Relaxed structures from a DFT study of interstitial H in amorphous In-Ga-Zn oxide (In:Ga:Zn = 1:4:1)

They can include metastable forms and reference structures, such as a clean host or a free molecule. Learned potentials proposed many of the starting structures, and made any amorphous part.

A periodic cell (Ga48HIn12O102Zn12, charge -1), relaxed in HSE06:
175
Lattice="12.9534 0 0 0 12.9534 0 0 0 12.9534" pbc="T T T"
O 3.618 12.063 0
O 12.245 5.192 0.058
O 4.681 5.373 0.122
O 6.072 10.551 0.117
Ga 8.338 7.24 0.175
O 1.748 9.028 0.337
Ga 0.297 10.131 0.325
O 8.867 9.068 0.583
O 10.044 6.521 0.787
O 2.642 3.47 0.895
Ga 2.936 5.418 1.099
Zn 10.656 8.308 1.357
O 1.29 0.281 1.548
Zn 7.395 9.987 1.537
In 7.188 1.734 1.587
O 7.532 6.153 1.604
Zn 5.644 6.895 1.556
Ga 9.702 12.482 1.646
O 5.897 3.33 1.696
O 10.275 3.688 1.709
O 9.18 1.295 1.855
In 2.914 11.96 1.911
In 12.451 4.659 1.99
O 3.751 6.856 2.023
Zn 2.876 8.612 1.965
O 11.389 0.14 2.136
O 0.607 10.815 2.056
O 12.741 2.649 2.27
In 1.887 2.142 2.427
O 1.458 5.357 2.386
O 8.325 11.528 2.381
Ga 10.929 2.031 2.478
O 3.746 10.244 2.478
O 3.629 0.824 2.748
In 9.268 5.361 2.668
O 6.396 8.796 2.773
Ga 12.936 12.462 2.917
O 11.238 8.86 3.051
Zn 6.154 4.402 3.328
O 1.525 8.082 3.268
O 6.574 0.762 3.364
O 11.328 5.612 3.446
O 8.976 7.262 3.643
In 0.123 9.486 3.663
Ga 1.841 6.404 3.84
Ga 4.927 1.446 3.853
O 8.024 4.07 3.922
Ga 7.2 7.553 3.887
Zn 4.992 9.806 3.867
Ga 7.669 12.285 3.925
O 5.911 6.24 4.048
O 1.071 0.541 4.05
O 4.77 3.24 4.175
O 11.126 2.022 4.326
O 1.743 3.134 4.277
O 12.249 11.411 4.336
Ga 10.057 8.528 4.409
Zn 0.108 2.131 4.794
O 3.232 5.649 4.832
O 6.556 11.103 4.806
Ga 3.234 3.811 5.02
O 9.202 10.009 5.021
O 9.091 12.767 4.974
Ga 11.845 6.101 5.115
O 4.058 8.449 5.102
Zn 2.574 12.855 5.128
O 3.59 11.145 5.207
O 0.722 6.29 5.381
Ga 4.644 6.726 5.353
O 4.384 0.823 5.544
O 1.028 9.736 5.547
Ga 10.121 1.264 5.618
Ga 8.01 3.797 5.743
O 11.159 7.735 5.666
O 7.246 8.138 5.665
Ga 2.842 9.593 5.931
Ga 0.083 11.291 6.003
Ga 7.511 9.917 6.093
Ga 9.974 11.409 6.099
O 11.361 4.895 6.382
In 5.21 11.887 6.365
O 9.166 2.51 6.525
O 8.461 5.417 6.503
O 6.603 2.93 6.595
O 1.307 12.507 6.601
O 12.687 2.115 6.738
O 3.504 3.237 6.739
O 10.813 0.054 6.843
O 11.538 10.565 6.794
Ga 5.024 2.034 6.918
O 5.366 6.094 6.933
O 5.929 10.078 7.119
Ga 1.315 6.224 7.18
In 7.202 6.86 7.345
O 8.672 10.811 7.323
O 6.336 0.44 7.431
Ga 12.29 3.738 7.497
In 11.65 8.716 7.537
Ga 0.624 0.796 7.743
O 1.031 4.458 7.675
O 2.633 9.467 7.733
O 2.982 6.533 7.777
In 10.011 5.627 7.878
In 7.858 1.765 8.077
O 0.109 7.292 8.084
O 4.133 12.088 8.144
Ga 2.391 3.306 8.252
O 10.166 7.649 8.431
Ga 4.471 5.493 8.521
O 4.414 1.708 8.673
O 7.316 8.444 8.711
Ga 10.917 0.151 8.787
O 12.713 12.514 8.782
O 1.445 1.902 8.918
O 11.254 4.336 8.907
Ga 6.051 9.802 8.949
Ga 3.17 10.766 8.885
O 9.05 0.149 8.973
O 5.952 4.247 8.987
O 8.28 6.109 9.135
Zn 3.38 8.006 9.055
Ga 8.486 11.338 9.083
Ga 5.47 0.06 9.157
O 8.592 3.312 9.347
O 3.456 4.17 9.425
O 11.4 1.819 9.51
O 6.716 11.473 9.516
O 12.421 9.54 9.59
Ga 8.85 7.987 9.726
O 4.402 9.635 9.732
Ga 4.952 2.969 9.881
Ga 7.472 4.681 9.923
O 4.817 6.729 9.862
Ga 0.169 7.859 9.867
O 6.608 1.545 9.999
Ga 10.29 3.189 10.059
O 1.99 11.488 10.102
O 9.104 9.893 10.151
Ga 12.923 11.257 10.18
O 1.893 8.04 10.361
O 10.998 11.917 10.447
Zn 0.246 2.095 10.551
H 6.702 9.337 10.757
O 4.686 12.642 10.824
O 12.389 6.529 10.915
O 1.244 3.702 11.234
Ga 2.898 12.575 11.293
O 9.4 7.332 11.417
Ga 7.569 1.457 11.534
O 9.415 1.615 11.542
O 10.079 4.392 11.468
O 6.665 5.075 11.517
Ga 5.295 6.441 11.617
Ga 10.696 0.295 11.699
O 2.037 1.194 11.69
O 4.573 2.917 11.709
Ga 0.619 5.321 11.785
Ga 5.729 9.151 11.939
Ga 10.804 6.04 12.009
In 10.028 10.094 11.952
O 12.097 1.384 12.083
Ga 2.723 2.901 12.09
Ga 2.46 7.92 12.06
O 0.296 11.494 12.051
O 4.252 8.075 12.175
O 2.067 6.162 12.539
Ga 5.427 12.152 12.467
O 6.56 7.575 12.634
O 7.533 2.915 12.707
Zn 0.5 0.359 12.826
O 6.748 0.405 12.873
Zn 9.525 3.252 12.927
Ga 5.86 3.917 12.858
O 11.665 9.274 12.927
O 9.924 11.985 12.865

A periodic cell (Ga48HIn12O102Zn12, charge -1), relaxed in r2SCAN:
175
Lattice="12.9534 0 0 0 12.9534 0 0 0 12.9534" pbc="T T T"
O 12.198 5.196 0.011
O 4.714 5.427 0.064
Ga 0.273 10.094 0.336
O 1.725 8.978 0.353
O 8.863 9.14 0.516
O 9.93 6.531 0.757
O 2.677 3.447 0.897
Ga 2.877 5.373 1.068
O 5.931 0.15 1.181
Zn 10.606 8.313 1.312
O 7.338 6.493 1.368
Zn 7.362 10.004 1.433
O 1.401 0.19 1.519
O 10.218 3.698 1.643
Zn 5.465 6.708 1.621
H 6.506 12.428 1.583
Ga 9.701 12.489 1.635
O 5.972 3.537 1.707
In 3.234 12.075 1.74
O 9.191 1.311 1.841
In 7.194 1.876 1.755
In 12.39 4.653 1.955
O 3.619 6.813 2.048
Zn 2.84 8.659 1.983
O 12.723 2.628 2.115
O 0.471 10.736 2.065
O 11.396 0.11 2.156
O 1.389 5.349 2.349
O 8.191 11.646 2.303
Ga 10.938 2.027 2.435
In 1.838 2.108 2.427
O 3.742 10.272 2.465
In 9.238 5.422 2.554
O 6.398 9.006 2.808
O 3.603 0.826 2.917
Ga 0.014 12.392 2.893
O 11.224 8.825 3.011
O 1.541 8.105 3.324
Zn 6.094 4.468 3.408
O 11.272 5.58 3.446
O 8.918 7.274 3.555
O 6.729 1.003 3.666
In 0.094 9.451 3.739
O 8.004 4.146 3.843
Ga 1.83 6.391 3.798
Ga 7.158 7.669 3.808
Ga 4.967 1.476 3.932
Zn 4.953 9.883 3.891
O 1.013 0.574 4.013
O 5.863 6.341 3.954
Ga 7.706 12.371 3.955
O 4.739 3.278 4.169
O 11.165 2.09 4.289
O 1.697 3.16 4.267
Ga 10.046 8.483 4.366
O 12.303 11.379 4.396
Zn 0.111 2.138 4.841
O 3.234 5.665 4.791
O 6.586 11.194 4.813
O 9.23 12.746 4.884
Ga 3.191 3.833 5.014
O 9.234 10.004 4.965
Zn 2.574 12.861 4.998
Ga 11.815 6.028 5.123
O 4.066 8.476 5.112
O 3.602 11.148 5.216
O 0.704 6.217 5.347
Ga 4.626 6.75 5.354
O 4.348 0.862 5.595
Ga 10.192 1.266 5.575
O 11.181 7.714 5.613
O 7.274 8.164 5.62
Ga 8.05 3.83 5.675
O 1.06 9.683 5.702
Ga 2.89 9.599 6.013
Ga 7.539 9.954 6.02
Ga 10.04 11.391 6.048
Ga 0.124 11.278 6.078
O 9.192 2.515 6.431
In 5.215 11.941 6.358
O 6.624 2.999 6.541
O 11.381 4.86 6.45
O 8.513 5.431 6.471
O 1.385 12.513 6.569
O 3.536 3.326 6.739
O 10.892 0.048 6.796
O 12.723 2.096 6.77
O 11.552 10.547 6.835
Ga 5.051 2.11 6.892
O 5.416 6.086 6.884
O 5.918 10.07 7.032
Ga 1.317 6.171 7.135
In 7.251 6.888 7.308
O 8.684 10.847 7.265
O 6.375 0.477 7.386
In 11.661 8.659 7.51
Ga 12.322 3.704 7.577
Ga 0.707 0.777 7.744
O 1.066 4.427 7.709
O 3.012 6.485 7.674
O 2.939 9.425 7.86
In 7.906 1.822 8.022
In 9.99 5.522 7.966
O 0.194 7.308 8.074
O 4.25 12.012 8.222
Ga 2.448 3.286 8.28
O 10.146 7.616 8.387
Ga 4.513 5.459 8.467
O 4.413 1.749 8.618
Ga 10.98 0.141 8.737
O 7.298 8.472 8.72
Ga 6.138 9.886 8.822
O 12.781 12.469 8.761
O 9.107 0.186 8.909
O 1.509 1.868 8.947
O 5.996 4.283 8.984
O 11.348 4.333 9.019
Zn 3.353 7.879 9.029
Ga 8.556 11.376 9.043
Ga 5.541 0.147 9.121
O 8.249 6.151 9.143
Ga 3.316 10.734 9.059
O 8.725 3.446 9.156
O 3.502 4.178 9.444
O 11.463 1.804 9.464
O 6.781 11.5 9.484
O 12.452 9.534 9.586
Ga 8.845 7.997 9.71
O 4.765 6.738 9.818
O 6.687 1.688 9.886
Ga 5.03 2.956 9.874
Ga 7.537 4.664 9.926
Ga 0.22 7.867 9.871
O 4.72 9.696 10.036
Ga 10.303 3.13 10.099
O 9.096 9.904 10.104
Ga 0.01 11.238 10.187
O 2.071 11.46 10.161
O 1.959 8.097 10.38
O 11.004 11.915 10.418
Zn 0.273 2.065 10.542
O 4.752 12.89 10.788
O 12.406 6.529 10.873
O 1.246 3.673 11.224
Ga 3.012 12.595 11.315
O 9.444 1.679 11.421
O 9.499 7.386 11.371
Ga 7.557 1.124 11.494
O 9.959 4.41 11.454
O 6.754 5.061 11.541
Ga 5.408 6.495 11.541
Ga 10.704 0.325 11.659
O 2.08 1.171 11.739
O 4.591 2.923 11.702
Ga 0.586 5.296 11.735
O 6.755 7.863 11.764
Ga 5.498 9.298 11.763
In 10.077 10.142 11.88
Ga 10.762 6.033 11.994
O 12.141 1.36 12.068
Ga 2.743 2.896 12.073
Ga 2.488 7.875 12.1
O 0.267 11.462 12.051
O 4.29 8.037 12.343
Ga 5.815 12.374 12.299
O 2.053 6.114 12.496
O 7.418 2.662 12.705
O 6.312 10.601 12.729
Zn 0.527 0.316 12.833
Ga 5.873 3.909 12.817
O 3.815 11.838 12.78
O 9.929 12.029 12.842
Zn 9.398 3.204 12.883
Ga 8.25 7.403 12.916
O 11.653 9.226 12.878

A periodic cell (Ga48HIn12O102Zn12, charge -1), relaxed in HSE06:
175
Lattice="12.9534 0 0 0 12.9534 0 0 0 12.9534" pbc="T T T"
O 12.208 5.233 0.04
O 4.718 5.427 0.062
O 1.709 8.973 0.339
Ga 0.261 10.089 0.321
O 8.857 9.14 0.514
O 9.922 6.532 0.768
O 2.672 3.449 0.9
Ga 2.867 5.375 1.073
O 5.971 0.134 1.176
Zn 10.603 8.318 1.318
O 7.331 6.512 1.373
Zn 7.36 10.011 1.438
O 1.405 0.189 1.52
Zn 5.454 6.709 1.601
H 6.56 12.428 1.572
Ga 9.703 12.509 1.633
In 7.188 1.865 1.733
O 5.997 3.539 1.698
O 10.22 3.702 1.659
In 3.247 12.095 1.739
O 9.188 1.326 1.831
In 12.398 4.651 1.963
O 3.611 6.817 2.037
Zn 2.818 8.668 1.975
O 0.44 10.738 2.045
O 12.725 2.636 2.14
O 11.389 0.122 2.174
O 8.202 11.66 2.308
In 1.842 2.102 2.424
O 1.388 5.349 2.358
Ga 10.936 2.036 2.451
O 3.703 10.292 2.477
In 9.26 5.427 2.573
O 6.404 9.021 2.828
O 3.625 0.852 2.879
Ga 0.017 12.397 2.884
O 11.235 8.802 3.026
O 1.525 8.102 3.317
Zn 6.119 4.462 3.41
O 11.284 5.578 3.448
O 6.731 1.007 3.649
O 8.918 7.277 3.558
In 0.1 9.463 3.718
Ga 1.827 6.396 3.799
Ga 7.157 7.669 3.809
Ga 4.972 1.48 3.924
O 8.021 4.174 3.867
Zn 4.933 9.877 3.884
O 1.033 0.561 4.007
O 5.863 6.345 3.954
Ga 7.712 12.384 3.959
O 4.752 3.279 4.169
O 11.161 2.08 4.301
O 1.715 3.144 4.256
Ga 10.047 8.481 4.374
O 12.324 11.375 4.383
Zn 0.118 2.124 4.831
O 3.231 5.665 4.789
O 6.606 11.21 4.828
O 9.23 12.744 4.9
Ga 3.2 3.832 5
O 9.245 10.004 4.973
Zn 2.58 12.858 5.031
Ga 11.816 6.038 5.122
O 4.061 8.472 5.117
O 3.619 11.149 5.235
O 0.702 6.225 5.348
Ga 4.625 6.749 5.347
O 4.364 0.855 5.581
Ga 10.192 1.26 5.588
O 11.161 7.705 5.632
O 7.292 8.164 5.623
Ga 8.053 3.828 5.692
O 1.08 9.693 5.678
Ga 2.899 9.603 6.02
Ga 7.551 9.956 6.016
Ga 0.132 11.268 6.063
Ga 10.041 11.388 6.061
O 9.18 2.5 6.438
O 11.374 4.872 6.442
In 5.234 11.937 6.361
O 6.623 2.995 6.547
O 8.502 5.427 6.494
O 1.362 12.518 6.573
O 3.522 3.304 6.721
O 10.891 0.042 6.808
O 12.715 2.099 6.765
O 11.564 10.534 6.816
Ga 5.049 2.104 6.887
O 5.406 6.116 6.894
O 5.938 10.072 7.032
Ga 1.304 6.173 7.137
In 7.247 6.893 7.306
O 8.701 10.827 7.277
O 6.377 0.477 7.385
In 11.653 8.661 7.515
Ga 12.307 3.708 7.559
Ga 0.686 0.78 7.745
O 1.048 4.429 7.698
O 2.996 6.476 7.678
O 2.949 9.431 7.863
In 7.899 1.817 8.027
In 9.994 5.546 7.955
O 0.185 7.314 8.072
O 4.268 12.003 8.216
Ga 2.434 3.29 8.257
O 10.158 7.618 8.407
Ga 4.502 5.466 8.47
O 4.416 1.743 8.61
Ga 10.974 0.148 8.749
O 7.303 8.462 8.727
Ga 6.152 9.883 8.817
O 12.776 12.479 8.777
O 9.103 0.18 8.901
O 1.497 1.879 8.93
O 5.977 4.287 8.981
O 11.313 4.324 8.988
Zn 3.33 7.873 9.027
Ga 8.566 11.37 9.049
Ga 5.546 0.146 9.117
O 8.252 6.145 9.132
Ga 3.334 10.736 9.063
O 8.7 3.427 9.182
O 3.492 4.169 9.418
O 11.453 1.808 9.477
O 6.793 11.493 9.475
O 12.461 9.531 9.577
Ga 8.847 7.99 9.719
O 4.745 6.732 9.826
O 6.676 1.684 9.879
Ga 5.015 2.955 9.862
Ga 7.519 4.667 9.907
Ga 0.207 7.858 9.871
O 4.737 9.697 10.03
Ga 10.29 3.133 10.095
O 9.1 9.898 10.122
Ga 0.006 11.234 10.18
O 2.088 11.462 10.16
O 1.942 8.08 10.385
O 10.995 11.919 10.416
Zn 0.274 2.07 10.545
O 4.761 12.869 10.778
O 12.401 6.52 10.876
O 1.239 3.678 11.243
Ga 3.025 12.6 11.307
O 9.44 1.667 11.425
O 9.48 7.356 11.379
Ga 7.555 1.129 11.484
O 10.003 4.388 11.472
O 6.744 5.055 11.526
Ga 5.404 6.489 11.538
Ga 10.707 0.326 11.655
O 2.092 1.172 11.734
O 4.581 2.938 11.69
Ga 0.581 5.3 11.75
O 6.745 7.854 11.771
Ga 5.499 9.289 11.756
In 10.054 10.155 11.9
Ga 10.758 6.026 12.01
O 0.273 11.449 12.035
O 12.15 1.341 12.068
Ga 2.738 2.899 12.078
Ga 2.485 7.87 12.098
O 4.282 8.04 12.335
Ga 5.827 12.367 12.292
O 2.05 6.113 12.502
O 7.416 2.662 12.697
O 6.298 10.591 12.727
Zn 0.547 0.298 12.817
Ga 5.874 3.909 12.809
O 3.825 11.879 12.789
O 9.939 12.034 12.848
Zn 9.402 3.192 12.89
Ga 8.245 7.401 12.923
O 11.632 9.24 12.875

A periodic cell (Ga48HIn12O102Zn12, charge -1), relaxed in r2SCAN:
175
Lattice="12.9534 0 0 0 12.9534 0 0 0 12.9534" pbc="T T T"
O 12.226 5.227 0.066
Ga 0.201 9.967 0.258
Ga 6.505 4.589 0.364
O 1.442 8.632 0.443
O 8.791 8.991 0.575
O 9.88 6.459 0.714
O 2.672 3.357 0.896
Ga 3.049 5.297 1.02
Zn 7.209 9.905 1.258
Zn 10.523 8.247 1.361
O 1.501 0.044 1.47
O 7.391 5.879 1.486
In 3.491 12.077 1.492
In 7.304 1.869 1.636
Zn 5.568 7.279 1.584
Ga 9.686 12.403 1.588
O 10.33 3.651 1.713
O 6.005 3.438 1.788
O 9.244 1.235 1.878
Zn 2.792 8.614 1.914
O 11.432 0.03 2.046
In 12.504 4.597 1.984
O 3.743 6.792 1.958
O 0.385 10.627 1.97
O 12.771 2.556 2.097
O 1.511 5.334 2.327
O 8.25 11.45 2.262
Ga 10.988 1.929 2.42
In 1.859 1.976 2.437
O 3.736 10.22 2.375
In 9.257 5.317 2.631
O 6.332 8.775 2.779
Ga 0.053 12.301 2.795
O 11.2 8.746 3.037
O 3.546 0.7 3.081
O 6.619 0.774 3.349
Zn 6.137 4.449 3.446
O 11.332 5.604 3.386
O 1.648 8.094 3.403
O 8.879 7.238 3.573
In 0.098 9.383 3.668
Ga 1.911 6.351 3.8
Ga 7.658 12.218 3.832
Ga 4.995 1.428 3.913
O 8.038 4.047 3.941
Zn 4.88 9.842 3.87
O 0.961 0.521 3.953
Ga 7.139 7.593 3.988
O 1.701 3.105 4.248
O 4.789 3.217 4.229
O 5.913 6.244 4.184
O 11.137 2.021 4.275
O 12.334 11.321 4.299
Ga 10.012 8.46 4.391
Zn 0.094 2.063 4.813
O 6.551 11.099 4.823
Zn 2.625 12.801 4.843
O 3.255 5.59 4.857
O 9.103 12.727 4.864
Ga 3.2 3.742 5.02
O 9.206 9.97 5.035
Ga 11.885 6.041 5.057
O 4.084 8.405 5.155
O 3.623 11.081 5.218
O 0.755 6.224 5.343
Ga 10.06 1.27 5.523
Ga 4.617 6.678 5.481
O 4.477 0.803 5.613
O 11.158 7.662 5.621
O 1 9.636 5.687
Ga 8.016 3.844 5.773
O 7.267 8.168 5.753
Ga 2.84 9.533 5.945
Ga 0.135 11.298 5.976
Ga 7.516 9.965 6.11
Ga 9.973 11.42 6.063
O 11.4 4.822 6.318
In 5.22 11.912 6.421
O 9.155 2.519 6.494
O 8.488 5.483 6.469
O 1.429 12.5 6.485
O 12.76 2.075 6.742
O 6.596 3.066 6.743
O 3.5 3.192 6.744
O 10.761 0.096 6.776
O 11.546 10.624 6.757
Ga 5.06 2.037 6.945
O 5.4 6.064 7.052
Ga 1.336 6.162 7.148
O 5.94 10.098 7.196
O 8.654 10.89 7.327
In 7.23 6.884 7.427
In 11.749 8.742 7.415
O 6.376 0.465 7.523
Ga 12.314 3.689 7.496
Ga 0.763 0.751 7.69
O 1.059 4.417 7.712
In 10.108 5.725 7.777
O 2.994 6.531 7.77
O 2.856 9.408 7.789
O 0.105 7.231 8.037
In 7.876 1.841 8.114
Ga 2.439 3.276 8.281
O 10.137 7.784 8.268
O 4.22 12.096 8.279
Ga 4.503 5.57 8.646
Ga 10.939 0.216 8.687
O 4.462 1.758 8.707
O 12.718 12.511 8.653
O 1.537 1.827 8.936
O 11.287 4.402 8.865
O 7.186 8.415 8.946
Ga 3.176 10.786 8.891
O 9.061 0.261 8.982
Ga 6.09 9.896 9.014
O 8.419 6.17 9.105
Zn 3.325 7.982 9.097
Ga 8.52 11.448 9.101
Ga 5.509 0.12 9.296
O 11.453 1.883 9.413
O 8.61 3.367 9.419
O 3.502 4.199 9.436
O 6.031 4.467 9.389
O 12.411 9.508 9.462
O 6.747 11.529 9.633
Ga 8.915 8.07 9.658
Ga 0.147 7.835 9.814
Ga 5.014 3.038 9.891
O 4.756 6.88 9.949
O 1.887 11.533 9.912
Ga 10.353 3.243 10.02
O 4.49 9.812 10.01
O 6.615 1.643 10.078
Ga 7.69 4.839 10.124
O 9.077 9.953 10.108
Ga 12.836 11.237 10.081
O 10.968 11.968 10.292
O 1.854 8.081 10.375
Zn 0.236 1.919 10.496
O 12.422 6.492 10.878
O 4.651 12.875 11.071
O 1.153 3.551 11.22
Ga 2.832 12.374 11.265
O 10.106 4.496 11.395
O 9.506 7.489 11.35
H 4.481 1.529 11.499
O 9.532 1.724 11.54
Ga 10.669 0.243 11.648
Ga 7.678 1.68 11.556
O 4.365 2.521 11.583
O 7.184 5.652 11.707
Ga 5.348 6.738 11.706
O 1.991 0.98 11.763
Ga 0.575 5.201 11.755
O 12.144 1.228 12.039
Ga 10.828 6.132 11.994
Ga 4.556 9.874 11.954
In 9.923 9.96 11.968
O 0.175 11.326 11.963
Ga 2.559 2.729 12.127
Ga 2.293 7.737 12.097
O 4.056 8.146 12.302
O 2.133 5.927 12.418
O 3.124 10.974 12.435
O 7.687 3.18 12.725
O 6.459 7.829 12.811
O 6.027 10.661 12.755
O 9.894 11.927 12.785
Ga 5.502 12.482 12.835
Zn 0.454 0.132 12.87
O 7.025 0.569 12.892
Zn 9.717 3.335 12.892
O 4.808 5.309 12.868
Ga 8.204 7.147 12.904
O 11.567 9.089 12.86

A periodic cell (Ga48HIn12O102Zn12, charge -1), relaxed in HSE06:
175
Lattice="12.9534 0 0 0 12.9534 0 0 0 12.9534" pbc="T T T"
O 12.25 5.242 0.086
Ga 0.198 9.979 0.246
Ga 6.522 4.585 0.365
O 1.447 8.656 0.417
O 8.798 8.998 0.581
O 9.927 6.481 0.727
O 2.673 3.352 0.902
Ga 3.046 5.304 1.029
Zn 7.227 9.929 1.269
O 7.473 5.853 1.441
Zn 10.552 8.263 1.364
O 1.506 0.052 1.472
Zn 5.51 7.345 1.537
In 3.494 12.092 1.492
In 7.298 1.854 1.625
Ga 9.693 12.423 1.589
O 10.337 3.652 1.721
O 6.039 3.44 1.795
O 9.241 1.248 1.878
Zn 2.753 8.637 1.925
In 12.508 4.6 1.991
O 3.713 6.819 1.953
O 0.364 10.637 1.959
O 11.427 0.048 2.061
O 12.773 2.569 2.133
O 1.514 5.321 2.339
O 8.266 11.469 2.272
Ga 10.986 1.941 2.439
In 1.859 1.975 2.442
O 3.709 10.243 2.386
In 9.276 5.316 2.636
O 6.328 8.778 2.766
Ga 0.05 12.31 2.792
O 3.55 0.709 3.082
O 11.209 8.736 3.058
O 6.62 0.774 3.342
O 11.34 5.596 3.396
O 1.597 8.08 3.384
Zn 6.16 4.439 3.459
O 8.877 7.24 3.572
In 0.095 9.405 3.661
Ga 1.896 6.353 3.801
Ga 7.668 12.231 3.84
O 0.968 0.516 3.948
Ga 4.999 1.428 3.912
Zn 4.869 9.853 3.865
O 8.057 4.073 3.962
Ga 7.138 7.597 3.972
O 4.797 3.216 4.229
O 5.912 6.251 4.162
O 11.131 2.012 4.29
O 1.722 3.087 4.252
O 12.342 11.326 4.294
Ga 10.01 8.457 4.398
Zn 0.098 2.058 4.808
O 3.25 5.596 4.848
O 6.565 11.111 4.828
O 9.104 12.723 4.884
Zn 2.633 12.808 4.852
Ga 3.211 3.747 5.012
O 9.214 9.969 5.04
Ga 11.876 6.053 5.064
O 4.076 8.411 5.14
O 3.644 11.094 5.235
O 0.746 6.227 5.347
Ga 10.066 1.259 5.54
Ga 4.617 6.686 5.452
O 4.499 0.804 5.612
O 11.136 7.661 5.643
O 7.272 8.172 5.74
O 1.033 9.659 5.653
Ga 8.027 3.837 5.785
Ga 2.857 9.547 5.949
Ga 0.144 11.291 5.965
Ga 7.526 9.967 6.103
Ga 9.981 11.411 6.075
O 11.385 4.842 6.324
In 5.238 11.918 6.426
O 9.15 2.503 6.504
O 8.472 5.477 6.491
O 1.408 12.514 6.482
O 12.745 2.083 6.741
O 6.604 3.047 6.734
O 3.498 3.194 6.736
O 11.561 10.601 6.742
O 10.767 0.082 6.787
Ga 5.061 2.038 6.942
O 5.382 6.106 7.042
Ga 1.317 6.169 7.151
O 5.959 10.106 7.188
O 8.675 10.864 7.338
In 7.217 6.896 7.413
In 11.714 8.738 7.444
O 6.386 0.46 7.529
Ga 12.294 3.697 7.483
Ga 0.741 0.757 7.689
O 1.036 4.423 7.702
In 10.086 5.724 7.783
O 2.972 6.518 7.778
O 2.875 9.408 7.787
O 0.103 7.252 8.041
In 7.873 1.832 8.119
Ga 2.417 3.284 8.257
O 10.14 7.76 8.31
O 4.246 12.076 8.281
Ga 4.486 5.566 8.629
Ga 10.935 0.219 8.698
O 4.463 1.741 8.691
O 12.714 12.52 8.668
O 11.252 4.389 8.846
O 1.521 1.841 8.919
O 7.191 8.417 8.933
Ga 3.192 10.779 8.894
O 9.058 0.248 8.971
Ga 6.097 9.897 9.003
O 8.386 6.165 9.094
Zn 3.315 7.968 9.098
Ga 8.53 11.433 9.106
Ga 5.52 0.115 9.294
O 5.999 4.438 9.319
O 11.437 1.883 9.428
O 8.593 3.359 9.434
O 3.485 4.19 9.414
O 12.418 9.506 9.467
O 6.76 11.519 9.63
Ga 8.897 8.051 9.68
Ga 0.149 7.832 9.822
Ga 4.984 3.029 9.867
O 4.748 6.854 9.95
O 1.901 11.533 9.902
Ga 10.338 3.244 10.025
O 4.505 9.805 10.004
O 6.611 1.641 10.077
Ga 7.633 4.826 10.077
O 9.077 9.938 10.13
Ga 12.838 11.236 10.077
O 10.962 11.967 10.292
O 1.854 8.067 10.383
Zn 0.23 1.935 10.498
O 12.425 6.49 10.888
O 4.657 12.878 11.065
O 1.155 3.556 11.239
Ga 2.842 12.374 11.255
O 10.161 4.465 11.421
O 9.471 7.441 11.365
H 4.479 1.54 11.493
O 9.519 1.703 11.539
Ga 10.672 0.243 11.644
Ga 7.67 1.677 11.556
O 4.353 2.525 11.566
O 7.115 5.591 11.666
Ga 5.366 6.702 11.697
O 2.004 0.977 11.761
Ga 0.583 5.207 11.768
Ga 4.565 9.872 11.942
O 0.19 11.329 11.948
O 12.146 1.219 12.039
Ga 10.836 6.116 12.007
In 9.906 9.978 11.985
Ga 2.556 2.725 12.136
Ga 2.315 7.739 12.101
O 4.079 8.142 12.294
O 2.138 5.935 12.428
O 3.145 10.978 12.419
O 7.69 3.162 12.731
O 6.478 7.793 12.8
O 6.027 10.656 12.759
O 9.905 11.933 12.793
Ga 5.492 12.474 12.824
Zn 0.472 0.131 12.857
O 7.004 0.572 12.891
Zn 9.712 3.314 12.901
O 4.813 5.323 12.918
Ga 8.229 7.15 12.946
O 11.558 9.12 12.851
